Relaxed crystal structures

Li2TaO3 (Immm), relaxed in r2SCAN:
{"group": "Immm", "cell": {"a": 2.863, "b": 3.998, "c": 9.543}, "sites": [["Li", "4i", 0, 0, 0.3101], ["Ta", "2a", 0, 0, 0], ["O", "2d", 0.5, 0, 0.5], ["O", "4j", 0.5, 0, 0.1607]]}

Zr2TaB6 (P6/mmm), relaxed in r2SCAN:
{"group": "P6/mmm", "cell": {"a": 5.436, "c": 3.463}, "sites": [["Zr", "2c", "1/3", "2/3", 0], ["Ta", "1a", 0, 0, 0], ["B", "6k", 0.3297, 0, 0.5]]}

Ti2TaWB4 (Pmm2), relaxed in r2SCAN:
{"group": "Pmm2", "cell": {"a": 3.086, "b": 3.21, "c": 8.512}, "sites": [["Ti", "1a", 0, 0, 0], ["Ti", "1b", 0, 0.5, 0.506], ["Ta", "1c", 0.5, 0, 0.2949], ["W", "1d", 0.5, 0.5, 0.7952], ["B", "1a", 0, 0, 0.7111], ["B", "1b", 0, 0.5, 0.2037], ["B", "1c", 0.5, 0, 0.5919], ["B", "1d", 0.5, 0.5, 0.0856]]}
